Relaxed point defects in PtZn2O4 (Cmm2)

Each is one defect in a periodic cell, named by the atoms that it adds and removes. Nearby atoms may have rearranged, and its site needn't be the most stable one. Unless it was free, the lattice is the bulk crystal's, which may come from another functional.

O in place of one Pt atom (O65Pt15Zn32, charge -3, atomic moments summing to 0.9 μB), loosely relaxed in r2SCAN:
112
Lattice="-11.9743 0 0 -5.9871 -6.1117 8.5595 -5.9871 6.1117 8.5595" pbc="T T T"
Zn -4.596 -0.001 0.044
O -7.408 -0.393 1.991
O -10.378 -0.167 1.96
O -1.642 0.01 2.024
O -4.316 0.024 2.104
Zn -11.801 -0.024 3.281
Zn -6.449 0.074 3.548
O -8.689 0.77 3.89
O -8.961 -1.803 4.112
O -3.029 -1.602 4.122
O -3.009 1.65 4.129
O -11.974 1.596 4.244
Zn -13.483 -2.993 4.347
Zn -4.518 -3.039 4.328
O -11.98 -1.644 4.266
Zn -13.442 3.007 4.323
O -6.026 -1.607 4.442
O -5.975 1.7 4.428
O -8.865 1.923 4.597
Zn -15.022 0.022 5.234
Zn -8.987 -0.415 5.451
Zn -12.026 -1.499 6.247
Zn -11.964 1.512 6.23
Pt -11.975 -4.561 6.435
O -13.348 -3.088 6.41
O -10.597 -3.084 6.391
O -7.37 -3.005 6.414
O -4.626 -2.99 6.393
Pt -5.999 -1.535 6.445
Pt -5.997 1.572 6.438
O -4.602 3.007 6.412
O -13.344 3.103 6.397
O -10.623 3.098 6.375
Pt -11.978 4.582 6.421
O -13.444 0.026 6.489
O -10.543 -0.028 6.524
O -7.354 0 6.495
O -4.65 0.011 6.457
O -7.29 3.101 6.45
Zn -8.979 3.07 7.381
Zn -14.992 -3.14 7.506
Zn -8.993 -3.076 7.477
Zn -14.955 3.072 7.474
O -11.973 -1.329 8.428
O -11.979 1.37 8.447
O -11.974 4.682 8.426
O -14.995 -4.753 8.51
O -5.976 -4.746 8.476
O -11.92 -4.595 8.466
O -6.006 -1.451 8.477
Pt -13.491 0.007 8.488
Pt -10.472 0.014 8.506
O -5.984 1.46 8.471
O -6.007 4.764 8.468
O -8.955 -4.7 8.642
O -14.939 -1.408 8.62
O -9.016 -1.39 8.638
Zn -16.537 -0.028 8.56
Zn -7.402 0.014 8.589
O -14.959 1.392 8.623
O -9.009 1.417 8.63
O -15.004 4.689 8.633
O -8.951 4.722 8.627
Zn -13.447 -5.927 8.698
Zn -17.973 3.095 9.505
Zn -12.015 3.106 9.507
Zn -17.864 -3.062 9.556
Zn -12.059 -3 9.554
O -16.38 -0.007 10.648
O -13.589 0.011 10.563
O -10.333 0.022 10.584
Pt -8.985 -4.561 10.684
O -10.304 -3.038 10.691
O -7.637 -3.028 10.69
O -16.389 -2.931 10.749
O -13.538 -2.914 10.74
Pt -14.985 -1.554 10.673
Pt -8.961 -1.518 10.692
O -7.631 0.027 10.682
Pt -15.008 1.499 10.672
Pt -8.974 1.56 10.684
O -16.367 3 10.692
O -13.62 2.976 10.675
O -10.327 3.079 10.679
O -7.646 3.062 10.698
Pt -14.957 4.524 10.658
Pt -8.996 4.599 10.676
Zn -11.996 0.031 11.892
Zn -17.934 -0.015 11.958
Zn -16.529 -3.106 12.715
O -14.969 -1.604 12.674
O -8.93 -1.594 12.693
O -15.01 1.566 12.672
O -8.971 1.656 12.684
Zn -13.351 -2.884 12.75
O -11.955 1.662 12.82
Zn -10.446 -2.988 12.907
O -11.88 -1.57 12.858
Zn -16.528 3.035 12.851
Zn -13.453 2.955 12.875
O -17.98 -1.64 12.963
O -18.004 1.62 12.972
Zn -20.918 0.04 13.841
Zn -14.993 -0.021 13.82
Zn -11.938 1.504 14.83
Zn -11.936 -1.453 14.852
O -22.484 0.032 15.049
O -19.302 0.011 15.035
O -16.606 0.006 15.024
O -13.427 0.035 15.069
Pt -22.418 0.005 17.077
Pt -13.481 0.016 17.065

Zn in place of one O atom (O63Pt16Zn33, charge +2), loosely relaxed in r2SCAN:
112
Lattice="-11.9743 0 0 -5.9871 -6.1117 8.5595 -5.9871 6.1117 8.5595" pbc="T T T"
O -10.412 -0.001 1.973
O -4.278 -0.001 2.037
O -1.607 -0.001 1.972
Pt -8.992 -1.413 2.094
Pt -8.994 1.412 2.094
Zn -12.005 -0.002 3.385
Zn -7.355 -0.003 3.682
Zn -4.784 0 3.952
O -8.924 -1.5 4.129
O -3.112 -1.532 4.105
O -8.93 1.502 4.129
O -3.114 1.534 4.104
Zn -13.458 -3.022 4.345
Zn -10.514 -3.004 4.325
O -12.002 -1.637 4.297
O -6.077 1.469 4.349
O -12.004 1.634 4.296
Zn -13.458 3.021 4.346
Zn -10.513 3 4.327
O -6.071 -1.476 4.35
Zn -14.733 0.001 5.373
Zn -9.151 0.002 5.46
O -4.641 -2.991 6.349
Zn -11.978 -1.541 6.324
Zn -11.979 1.539 6.323
O -4.641 2.989 6.346
Pt -11.993 -4.577 6.44
O -13.364 -3.095 6.416
O -10.62 -3.093 6.412
O -7.384 -2.988 6.361
Pt -6.016 -1.527 6.401
O -7.383 0 6.445
O -4.629 0 6.369
Pt -6.017 1.527 6.399
O -7.385 2.987 6.358
O -13.365 3.094 6.418
O -10.622 3.091 6.415
Pt -11.994 4.576 6.44
O -13.337 -0.001 6.606
O -10.62 -0.001 6.616
Zn -15.003 -3.047 7.446
Zn -15.004 3.046 7.446
Zn -8.99 -3.035 7.453
Zn -8.99 3.036 7.452
O -6.016 -4.747 8.386
O -5.979 -1.461 8.422
O -5.975 1.463 8.422
O -6.015 4.747 8.384
O -12.023 -4.681 8.496
Zn -16.531 -0.001 8.541
O -12.026 4.68 8.498
O -15.041 -4.729 8.607
O -8.939 -4.695 8.61
O -14.953 -1.399 8.64
O -11.982 -1.354 8.56
Pt -13.486 0 8.584
Pt -10.476 0.001 8.589
Zn -7.406 0.002 8.569
O -14.953 1.397 8.641
O -11.982 1.353 8.562
O -15.042 4.729 8.607
O -8.94 4.695 8.609
O -9.004 -1.389 8.652
O -9.004 1.39 8.652
Zn -17.954 -3.077 9.484
Zn -17.954 3.077 9.486
Zn -11.999 -3.068 9.563
Zn -11.999 3.067 9.562
Pt -8.95 -4.576 10.636
O -13.659 -0.001 10.632
O -10.297 0 10.644
Pt -8.95 4.575 10.637
O -16.319 -3.061 10.69
O -13.676 -3.124 10.705
O -10.285 -3.069 10.697
O -7.615 -3.051 10.695
Pt -15.003 -1.557 10.685
Pt -8.94 -1.534 10.695
O -16.326 0 10.675
O -7.599 0 10.685
Pt -8.941 1.533 10.695
Pt -15.002 1.556 10.685
O -16.319 3.06 10.691
O -13.675 3.123 10.702
O -10.285 3.068 10.695
O -7.615 3.05 10.698
Zn -11.988 -0.001 11.933
Zn -17.944 -0.002 12.002
O -15.032 -1.656 12.686
O -8.927 -1.643 12.695
O -8.928 1.645 12.695
O -15.032 1.656 12.686
O -11.988 -1.687 12.768
O -11.988 1.684 12.769
Zn -13.502 -2.991 12.872
Zn -10.474 -2.966 12.879
Zn -13.502 2.988 12.873
Zn -10.475 2.967 12.88
O -17.96 -1.645 12.989
O -17.963 1.643 12.989
Zn -20.92 0.001 13.802
Zn -15.04 -0.001 13.783
Zn -12.008 -1.503 14.771
Zn -12.007 1.502 14.771
O -19.332 0 15.016
O -16.625 -0.001 15.017
O -13.453 -0.001 15.01
O -10.547 -0.001 15.012
Pt -22.484 0.002 17.003
Pt -13.495 0 17.007
Zn -19.453 0.001 17.105
Zn -16.55 -0.001 17.082

Zn in place of one O atom (O63Pt16Zn33, charge -2), loosely relaxed in r2SCAN:
112
Lattice="-11.9743 0 0 -5.9871 -6.1117 8.5595 -5.9871 6.1117 8.5595" pbc="T T T"
Zn -7.467 -0.022 0.051
Zn -4.623 0.029 0.117
O -1.752 -0.078 2.035
O -10.285 -0.033 2.031
O -4.958 -0.514 2.065
Pt -8.735 1.405 2.13
Zn -6.91 -0.353 2.852
Zn -11.945 -0.047 3.282
Zn -4.728 0.238 3.869
O -8.966 -1.674 4.135
O -3.161 -1.586 4.13
O -8.862 1.581 4.136
O -3.074 1.537 4.186
O -11.973 1.572 4.245
Zn -13.393 3.007 4.214
Zn -10.48 2.954 4.224
Zn -13.496 -3.04 4.341
O -12.045 -1.656 4.271
O -6.032 -1.463 4.342
O -5.943 1.662 4.392
Zn -8.954 -0.031 5.241
Zn -14.739 -0.051 5.365
Zn -11.917 1.497 6.236
Zn -11.9 -1.542 6.263
O -13.343 3.057 6.344
O -13.365 -3.103 6.41
O -10.607 -3.13 6.394
O -7.374 -2.975 6.402
O -4.638 -2.992 6.39
Pt -6.006 -1.498 6.38
O -7.342 0.035 6.438
O -4.612 0.019 6.364
Pt -5.981 1.568 6.413
O -7.351 3.034 6.414
O -4.617 3.046 6.408
O -10.605 3.082 6.375
Pt -11.987 4.552 6.431
Pt -11.999 -4.594 6.459
O -10.482 -0.019 6.515
O -13.302 -0.036 6.564
Zn -14.943 3.05 7.437
Zn -8.999 3.053 7.439
Zn -14.988 -3.086 7.48
Zn -8.991 -3.069 7.482
O -5.957 -1.439 8.379
O -5.989 1.448 8.426
O -12.075 4.63 8.448
O -6.021 -4.77 8.501
O -12.018 -4.65 8.51
O -11.937 -1.364 8.48
Zn -16.53 -0.006 8.545
Pt -13.457 -0.02 8.546
Pt -10.443 0 8.515
O -11.962 1.34 8.463
O -6.02 4.752 8.484
O -14.976 -4.751 8.62
O -8.989 -4.717 8.643
O -14.929 -1.412 8.635
O -8.971 -1.382 8.646
Zn -7.39 -0.005 8.565
O -14.942 1.363 8.626
O -9.002 1.413 8.644
O -15.014 4.692 8.608
O -9.026 4.695 8.628
Zn -17.914 -3.015 9.525
Zn -17.994 3.04 9.526
Zn -12.037 3.039 9.527
Zn -11.904 -3.035 9.587
O -13.589 -0.007 10.592
O -10.365 0.02 10.587
Pt -8.995 -4.582 10.692
O -16.372 -2.965 10.711
O -13.572 -3.042 10.703
O -10.24 -2.991 10.723
Pt -14.979 -1.569 10.686
Pt -8.89 -1.477 10.704
O -16.361 -0.074 10.661
O -7.587 0.09 10.669
Pt -15.046 1.467 10.688
Pt -8.988 1.546 10.691
O -13.671 2.952 10.698
O -10.412 2.975 10.705
O -7.688 3.105 10.705
Pt -9.144 4.533 10.664
Pt -14.885 4.558 10.667
O -19.271 -2.596 10.81
O -16.553 2.764 10.767
Zn -11.996 0.035 11.919
Zn -17.963 -0.05 11.964
O -14.977 -1.654 12.691
O -8.913 -1.587 12.707
O -15.051 1.556 12.691
O -9.003 1.65 12.696
O -11.975 -1.603 12.842
Zn -16.546 3.057 12.811
Zn -13.446 -3.003 12.882
Zn -10.449 -2.903 12.902
O -12.029 1.672 12.858
Zn -13.551 2.956 12.922
Zn -10.567 3.015 12.892
O -17.891 -1.651 13.01
O -18.02 1.587 13.016
Zn -15.047 -0.051 13.833
Zn -20.938 0.023 13.84
Zn -11.997 -1.462 14.835
Zn -12.003 1.512 14.865
O -19.334 -0.02 15.04
O -22.519 0.023 15.083
O -16.631 -0.017 15.084
O -13.461 0.02 15.087
Pt -22.455 -0.009 17.095
Pt -13.532 -0.014 17.093

Zn in place of one O atom (O63Pt16Zn33, charge +1, atomic moments summing to 1 μB), loosely relaxed in r2SCAN:
112
Lattice="-11.9743 0 0 -5.9871 -6.1117 8.5595 -5.9871 6.1117 8.5595" pbc="T T T"
Zn -7.461 0.001 0.066
O -10.358 -0.002 1.984
O -4.271 -0.001 2.037
O -1.601 -0.001 1.978
Pt -8.926 -1.447 2.097
Pt -8.929 1.446 2.096
Zn -11.941 -0.001 3.347
Zn -7.343 -0.002 3.588
Zn -4.79 -0.001 3.949
O -8.913 -1.53 4.137
O -3.114 -1.537 4.103
O -8.917 1.532 4.137
O -3.116 1.537 4.102
Zn -13.461 -3.022 4.348
Zn -10.531 -3.001 4.286
O -12.016 -1.625 4.293
O -6.066 -1.481 4.334
O -6.072 1.473 4.331
O -12.017 1.623 4.292
Zn -13.46 3.021 4.348
Zn -10.53 2.998 4.287
Zn -14.738 0 5.369
Zn -9.136 0.001 5.415
O -4.637 -2.984 6.347
Zn -11.973 -1.537 6.311
Zn -11.974 1.536 6.31
O -4.637 2.982 6.343
O -13.368 -3.091 6.422
O -10.623 -3.096 6.396
O -7.379 -2.997 6.363
Pt -6.021 -1.526 6.386
O -7.386 -0.001 6.433
O -4.633 0 6.354
Pt -6.022 1.525 6.384
O -7.38 2.995 6.36
O -13.368 3.09 6.423
O -10.624 3.095 6.399
Pt -12 -4.576 6.455
Pt -12 4.575 6.456
O -13.34 -0.001 6.598
O -10.602 0 6.598
Zn -8.996 -3.037 7.439
Zn -8.996 3.037 7.438
Zn -15.006 -3.049 7.461
Zn -15.008 3.05 7.46
O -5.999 -4.748 8.404
O -5.994 -1.457 8.4
O -5.992 1.46 8.399
O -5.999 4.748 8.402
O -12.007 -4.677 8.512
O -11.979 -1.352 8.543
Zn -16.548 0 8.54
O -11.979 1.352 8.546
O -12.01 4.676 8.513
O -15.018 -4.719 8.605
O -8.927 -4.693 8.609
O -14.964 -1.387 8.641
O -9.009 -1.394 8.649
Pt -13.487 0 8.579
Pt -10.476 0.001 8.576
Zn -7.416 0.001 8.559
O -14.964 1.387 8.641
O -9.008 1.393 8.649
O -15.017 4.719 8.605
O -8.928 4.692 8.608
Zn -17.944 -3.06 9.493
Zn -17.944 3.06 9.494
Zn -12.006 -3.056 9.567
Zn -12.006 3.056 9.567
Pt -8.945 -4.576 10.636
O -13.644 0 10.623
O -10.309 -0.001 10.634
Pt -8.946 4.574 10.636
O -13.668 -3.06 10.705
O -10.286 -3.07 10.696
O -16.419 -2.958 10.724
O -7.625 -3.046 10.697
Pt -15.03 -1.542 10.69
Pt -8.946 -1.531 10.694
O -16.362 0 10.672
O -7.607 0 10.682
Pt -15.029 1.541 10.689
Pt -8.948 1.53 10.693
O -16.417 2.959 10.722
O -7.625 3.044 10.7
O -13.667 3.059 10.704
O -10.286 3.069 10.693
Zn -12.002 -0.001 11.927
Zn -17.944 -0.002 12.005
O -15.041 -1.637 12.691
O -8.933 -1.639 12.695
O -15.042 1.638 12.69
O -8.935 1.64 12.694
O -11.987 -1.679 12.783
O -11.987 1.675 12.783
Zn -13.511 -2.977 12.872
Zn -10.482 -2.967 12.876
Zn -13.51 2.975 12.874
Zn -10.484 2.967 12.878
O -17.98 -1.636 13.01
O -17.983 1.634 13.009
Zn -20.908 0 13.821
Zn -15.039 0 13.797
Zn -11.988 -1.501 14.787
Zn -11.988 1.499 14.788
O -16.629 0 15.031
O -13.443 -0.001 15.021
O -10.534 -0.002 15.026
O -19.333 0 15.052
Pt -22.458 0.001 17.026
Pt -13.48 0 17.018
Zn -16.539 -0.001 17.087

Zn in place of one Pt atom (O64Pt15Zn33, charge -2), loosely relaxed in r2SCAN:
112
Lattice="-11.9743 0 0 -5.9871 -6.1117 8.5595 -5.9871 6.1117 8.5595" pbc="T T T"
Zn -4.571 0.002 0.017
O -10.354 -0.061 2.023
O -1.657 -0.003 2.044
Pt -8.961 -1.524 2.149
O -7.556 -0.089 2.128
O -4.348 -0.002 2.135
Zn -8.917 1.536 2.231
Zn -11.887 -0.019 3.33
Zn -6.064 -0.033 3.416
O -3.019 -1.628 4.139
O -3.023 1.631 4.141
O -8.949 -1.634 4.155
O -8.961 1.628 4.222
Zn -10.488 -3.007 4.35
O -11.983 -1.651 4.278
O -12.009 1.613 4.262
Zn -10.471 2.954 4.286
Zn -7.491 3.039 4.29
Zn -7.474 -3.101 4.355
Zn -4.492 -3.108 4.368
Zn -13.466 -3.012 4.369
O -5.972 -1.665 4.44
O -5.963 1.614 4.425
Zn -13.454 3.007 4.351
Zn -4.5 3.096 4.356
Zn -8.953 0.026 5.248
Zn -14.994 0.001 5.258
Zn -11.963 1.49 6.247
Zn -11.983 -1.487 6.264
O -13.344 -3.093 6.438
O -10.605 -3.09 6.422
O -7.347 -3.026 6.432
O -4.611 -3.023 6.435
Pt -5.981 1.534 6.44
O -7.331 3.023 6.425
O -4.613 3.009 6.425
O -13.34 3.096 6.429
O -10.618 3.093 6.412
Pt -11.976 4.575 6.447
Pt -11.972 -4.569 6.451
Pt -5.981 -1.547 6.45
O -13.437 0.011 6.523
O -10.523 -0.007 6.536
O -7.336 -0.011 6.475
O -4.626 -0.008 6.474
Zn -8.978 3.05 7.429
Zn -14.97 -3.132 7.534
Zn -8.98 -3.055 7.47
Zn -14.966 3.074 7.481
O -5.986 -4.757 8.489
O -11.941 -4.625 8.488
O -6.003 -1.451 8.481
O -11.975 -1.334 8.454
Pt -13.496 0.004 8.524
Pt -10.47 0.007 8.524
O -11.977 1.36 8.472
O -5.987 1.455 8.482
O -11.986 4.674 8.48
O -6.001 4.755 8.467
O -14.949 -1.394 8.642
Zn -16.539 -0.014 8.581
Zn -7.418 0.003 8.566
O -8.96 4.713 8.644
Zn -13.416 -6.037 8.65
O -14.996 -4.738 8.662
O -8.958 -4.711 8.651
O -9.013 -1.395 8.654
O -14.953 1.403 8.653
O -9.004 1.403 8.654
O -14.995 4.706 8.661
Zn -17.949 3.083 9.519
Zn -11.994 3.057 9.523
Zn -17.892 -3.059 9.563
Zn -12.033 -3.005 9.556
O -13.611 0.015 10.598
O -10.321 0.004 10.616
Pt -8.997 -4.574 10.697
O -7.647 -3.057 10.697
O -16.35 -2.992 10.734
O -13.6 -2.982 10.689
O -10.315 -3.05 10.703
Pt -14.988 -1.541 10.694
Pt -8.961 -1.539 10.703
O -16.35 0.016 10.691
O -7.621 0.003 10.698
Pt -14.987 1.533 10.703
Pt -8.961 1.54 10.701
O -16.322 3.049 10.712
O -13.622 3.041 10.708
O -10.32 3.052 10.7
O -7.64 3.057 10.704
Pt -8.997 4.575 10.694
Zn -17.935 -0.019 12.008
Zn -11.999 -0.02 11.956
O -14.985 -1.615 12.696
O -8.947 -1.623 12.706
O -14.998 1.627 12.705
O -8.952 1.624 12.705
O -11.974 -1.666 12.843
O -11.972 1.637 12.833
O -17.956 -1.66 12.993
O -17.971 1.634 12.991
Zn -20.929 0 13.85
Zn -14.992 -0.013 13.812
Zn -11.977 -1.494 14.828
Zn -11.954 1.487 14.837
O -16.602 0.001 15.031
O -22.492 -0.002 15.084
O -19.313 0.006 15.051
O -13.432 0.009 15.086
Pt -22.429 0.003 17.107
Pt -13.481 0.003 17.084

Pt in place of one O atom (O63Pt17Zn32, charge +2), loosely relaxed in r2SCAN:
112
Lattice="-11.9743 0 0 -5.9871 -6.1117 8.5595 -5.9871 6.1117 8.5595" pbc="T T T"
Zn -4.515 -0.011 0.043
Zn -7.377 0.01 0.094
O -10.295 -0.004 2.077
O -1.588 0.015 2.083
Pt -2.961 -1.528 2.181
O -7.625 0.001 2.221
O -4.303 0.002 2.164
Pt -2.962 1.534 2.17
Pt -8.963 1.544 2.279
Zn -11.878 -0.029 3.384
Zn -5.972 -0.038 3.435
O -8.938 -1.741 4.135
O -2.998 -1.614 4.175
O -2.93 1.635 4.174
O -11.95 -1.636 4.319
O -11.439 1.616 4.321
O -6.053 1.656 4.341
Zn -4.53 3.069 4.335
Zn -10.484 -3.051 4.369
Zn -4.465 -3.089 4.388
Zn -13.448 -2.983 4.403
O -5.97 -1.659 4.442
Zn -13.633 3.126 4.484
Pt -9.474 1.946 4.931
Zn -15 -0.006 5.289
Zn -9.01 -0.41 5.47
O -7.796 2.66 6.107
Zn -11.995 -1.532 6.319
Zn -12.009 1.485 6.321
Pt -6.114 1.505 6.35
O -4.589 -3.012 6.448
O -4.745 3.022 6.388
Pt -11.939 -4.589 6.49
O -13.302 -3.115 6.477
O -10.574 -3.114 6.458
O -7.325 -3.019 6.455
Pt -5.959 -1.545 6.455
O -7.36 -0.083 6.47
O -13.422 0.025 6.511
O -4.656 0.073 6.455
O -10.607 3.016 6.547
O -13.351 3.082 6.456
Pt -11.967 4.562 6.49
O -10.571 -0.092 6.63
Zn -14.946 -3.098 7.505
Zn -8.957 -3.083 7.513
Zn -15.053 3.065 7.465
Zn -8.996 3.051 7.654
O -6.077 1.477 8.401
O -5.956 4.752 8.442
Pt -16.402 -6.098 8.548
O -5.962 -4.776 8.464
O -11.922 -4.68 8.523
O -5.982 -1.428 8.486
O -11.997 -1.348 8.524
Pt -13.492 0.023 8.51
Zn -16.561 0.065 8.526
O -11.961 1.342 8.525
O -11.92 4.639 8.505
Pt -7.457 6.099 8.543
O -14.955 -1.36 8.58
Pt -10.473 -0.028 8.597
Zn -7.428 -0.021 8.588
O -14.957 1.421 8.634
O -14.94 -4.74 8.668
O -8.916 -4.73 8.694
O -9.002 -1.424 8.703
O -9.005 1.363 8.708
O -14.967 4.715 8.667
O -8.903 4.703 8.695
Zn -18.025 -3.08 9.423
Zn -11.944 -3.047 9.522
Zn -17.953 3.067 9.501
Zn -11.948 3.027 9.563
O -16.306 -3.029 10.556
Pt -14.984 -1.487 10.601
O -16.357 0.03 10.642
O -13.623 0.019 10.584
O -10.29 -3.065 10.744
O -13.638 -3.013 10.675
Pt -8.952 -1.536 10.748
O -10.3 0 10.667
O -7.619 0.004 10.714
Pt -14.987 1.542 10.686
Pt -8.946 1.54 10.74
O -13.624 3.042 10.699
O -16.304 3.058 10.681
O -10.279 3.071 10.731
O -7.611 3.051 10.725
Pt -14.935 4.566 10.707
O -7.596 -3.054 10.775
Zn -11.957 0.049 11.917
Zn -18.014 0.144 11.944
Zn -16.832 -2.531 12.371
O -15.037 -1.535 12.615
Zn -13.379 -2.847 12.706
O -14.981 1.609 12.691
O -20.882 1.657 12.737
O -11.949 -1.584 12.847
O -9.046 -1.578 12.751
O -11.937 1.652 12.859
Zn -13.428 2.968 12.916
O -18.21 -1.492 13.026
O -17.948 1.674 13.04
Zn -14.958 0.025 13.849
Zn -20.871 0.053 13.861
Zn -11.837 -1.395 14.799
Zn -11.936 1.507 14.848
O -13.389 -0.062 15.104
O -22.422 0.044 15.118
O -19.279 -0.016 15.1
O -16.578 -0.034 15.057

Pt in place of one O atom (O63Pt17Zn32, charge -2), loosely relaxed in r2SCAN:
112
Lattice="-11.9743 0 0 -5.9871 -6.1117 8.5595 -5.9871 6.1117 8.5595" pbc="T T T"
O -10.245 -0.024 2.045
O -1.644 0.001 2.041
Pt -3.066 -1.499 2.133
O -4.527 -0.03 2.14
Pt -8.826 1.475 2.126
Pt -3.054 1.513 2.129
Pt -6.787 -0.181 2.166
Zn -11.908 -0.02 3.31
O -3.085 -1.579 4.144
Zn -5.245 0.009 4.081
O -8.894 1.609 4.14
O -3.08 1.588 4.146
O -8.937 -1.667 4.152
Zn -10.483 2.953 4.248
Zn -13.478 -3.004 4.304
Zn -10.51 -3.02 4.265
O -12.001 -1.64 4.258
O -11.988 1.597 4.257
Zn -13.457 2.978 4.289
Zn -7.476 3.084 4.355
O -5.943 -1.705 4.521
O -5.93 1.708 4.541
Zn -8.888 -0.022 5.223
Zn -14.837 0.005 5.312
Zn -11.925 -1.499 6.248
Zn -11.925 1.493 6.257
O -10.589 3.083 6.348
O -13.343 -3.088 6.373
O -10.601 -3.103 6.36
O -13.34 3.067 6.364
O -4.626 -3.052 6.474
O -7.353 -3.037 6.467
Pt -5.984 -1.57 6.513
O -13.366 -0.003 6.542
O -10.481 -0.002 6.513
O -7.33 -0.005 6.504
O -4.619 -0.002 6.451
Pt -5.985 1.561 6.526
O -7.353 3.027 6.481
O -4.623 3.04 6.491
Zn -14.946 -3.07 7.479
Zn -9.009 -3.067 7.469
Zn -14.931 3.042 7.482
Zn -9.017 3.056 7.479
O -11.948 4.629 8.34
O -11.947 -4.625 8.375
O -5.988 -4.772 8.516
O -11.973 -1.359 8.454
O -6.011 -1.443 8.534
Pt -13.479 -0.003 8.535
Pt -10.476 0.002 8.517
O -11.978 1.364 8.478
O -6.013 1.434 8.545
O -5.995 4.765 8.514
O -14.966 -4.73 8.615
O -8.99 -4.73 8.64
O -14.944 -1.403 8.635
O -9.035 -1.415 8.648
Zn -16.559 -0.015 8.608
Zn -7.441 -0.009 8.598
O -14.957 1.374 8.642
O -14.983 4.692 8.627
O -8.995 4.73 8.646
O -9.03 1.404 8.655
Zn -11.985 -3.072 9.527
Zn -17.962 -3.055 9.586
Zn -17.991 3.064 9.577
Zn -12.012 3.149 9.588
O -13.609 -0.017 10.593
O -10.385 -0.027 10.599
O -16.395 -2.965 10.726
O -13.598 -3.019 10.699
O -10.356 -3.047 10.712
O -7.654 -3.032 10.701
Pt -14.995 -1.554 10.689
Pt -8.991 -1.539 10.695
O -16.36 -0.046 10.685
O -7.63 -0.038 10.681
Pt -15.021 1.499 10.698
Pt -8.998 1.523 10.699
O -16.43 2.924 10.733
O -13.641 2.967 10.717
O -10.367 3.076 10.716
O -7.7 3.088 10.699
Pt -14.879 4.551 10.697
Zn -17.977 -0.036 11.937
Zn -12.009 -0.013 11.925
O -14.984 -1.647 12.69
O -8.965 -1.63 12.7
O -15.004 1.599 12.698
O -8.976 1.628 12.705
O -17.969 -1.69 12.892
O -11.994 -1.635 12.872
O -17.996 1.628 12.902
O -12 1.614 12.863
Zn -13.474 2.995 12.918
Zn -10.495 2.953 12.932
Zn -10.477 -2.954 12.955
Zn -20.973 -0.001 13.805
Zn -14.976 -0.025 13.789
Pt -17.951 -1.565 14.9
Zn -11.993 -1.485 14.861
O -19.309 -0.015 14.924
O -16.613 -0.01 14.942
Pt -17.96 1.541 14.916
Zn -11.987 1.476 14.859
O -22.504 -0.007 15.098
O -13.446 -0.004 15.096
Zn -19.445 -0.004 16.949
Pt -22.422 -0.008 17.105
Zn -16.566 0.003 17.053
Pt -13.498 -0.001 17.1

Pt in place of one O atom (O63Pt17Zn32, charge +1, atomic moments summing to 0.9 μB), loosely relaxed in r2SCAN:
112
Lattice="-11.9743 0 0 -5.9871 -6.1117 8.5595 -5.9871 6.1117 8.5595" pbc="T T T"
Zn -7.386 0.016 0.095
Zn -4.524 -0.006 0.052
O -10.323 -0.043 2.05
O -1.574 0 2.079
Pt -2.964 -1.531 2.181
O -7.615 -0.019 2.216
O -4.316 -0.007 2.164
Pt -2.959 1.52 2.174
Pt -8.955 1.524 2.278
Zn -11.876 -0.035 3.367
Zn -5.974 -0.04 3.43
O -8.94 -1.745 4.135
O -3 -1.613 4.178
O -2.927 1.631 4.18
O -11.953 -1.631 4.332
O -11.42 1.598 4.321
O -6.042 1.652 4.344
Zn -4.529 3.076 4.324
Zn -4.469 -3.087 4.391
Zn -13.448 -2.98 4.406
Zn -10.489 -3.047 4.371
O -5.971 -1.656 4.45
Zn -13.623 3.129 4.468
Pt -9.442 1.944 4.936
Zn -14.995 -0.005 5.295
Zn -9 -0.402 5.459
O -7.769 2.677 6.115
Zn -11.995 -1.529 6.327
Zn -11.986 1.49 6.313
Pt -6.107 1.506 6.352
O -4.739 3.022 6.381
O -13.351 3.083 6.445
Pt -11.944 -4.58 6.494
O -13.308 -3.108 6.481
O -10.572 -3.112 6.463
O -7.328 -3.018 6.461
O -4.589 -3.013 6.454
Pt -5.96 -1.544 6.462
O -7.357 -0.082 6.482
O -13.416 0.033 6.512
O -4.65 0.067 6.465
O -10.617 3.042 6.546
Pt -11.975 4.572 6.49
O -10.562 -0.094 6.63
Zn -14.948 -3.1 7.521
Zn -8.958 -3.078 7.524
Zn -15.05 3.063 7.457
Zn -9.007 3.052 7.642
O -6.071 1.475 8.4
O -5.971 4.734 8.426
O -5.967 -4.786 8.455
O -11.926 -4.675 8.524
O -5.979 -1.442 8.495
O -11.993 -1.34 8.529
Pt -13.49 0.034 8.514
Zn -16.559 0.06 8.543
O -11.955 1.352 8.514
O -11.932 4.644 8.506
Pt -7.46 6.091 8.538
O -14.955 -4.76 8.649
O -14.951 -1.351 8.58
Pt -10.47 -0.021 8.599
Zn -7.421 -0.023 8.6
O -14.957 1.431 8.635
O -8.916 -4.733 8.697
O -9 -1.418 8.707
O -9.001 1.373 8.707
O -14.972 4.703 8.663
O -8.912 4.7 8.697
Zn -18.014 -3.097 9.448
Zn -11.943 -3.048 9.543
Zn -17.957 3.061 9.508
Zn -11.95 3.03 9.567
O -16.3 -3.059 10.554
Pt -14.979 -1.476 10.601
O -16.38 0.065 10.646
O -13.603 0.056 10.582
O -10.29 -3.076 10.746
O -13.622 -3.01 10.658
O -10.314 0.028 10.665
O -7.606 0.029 10.713
Pt -14.988 1.55 10.688
Pt -8.946 1.548 10.739
O -13.613 3.04 10.706
O -16.319 3.054 10.688
O -10.291 3.072 10.736
O -7.605 3.055 10.732
Pt -14.941 4.557 10.705
O -7.586 -3.073 10.782
Pt -8.95 -1.526 10.75
Zn -11.962 0.058 11.905
Zn -18.001 0.151 11.935
Zn -16.829 -2.561 12.363
O -15.041 -1.535 12.614
Zn -13.377 -2.857 12.675
O -14.985 1.61 12.695
O -8.912 1.663 12.737
O -11.955 -1.578 12.839
O -9.043 -1.576 12.753
O -11.94 1.653 12.872
Zn -13.429 2.968 12.918
O -18.192 -1.492 13.022
O -17.952 1.677 13.045
Zn -14.972 0.017 13.844
Zn -20.877 0.056 13.856
Zn -11.856 -1.405 14.791
Zn -11.938 1.503 14.852
O -13.404 -0.065 15.098
O -22.43 0.032 15.101
O -19.291 -0.002 15.096
O -16.585 -0.026 15.063
Pt -22.403 -0.007 17.092
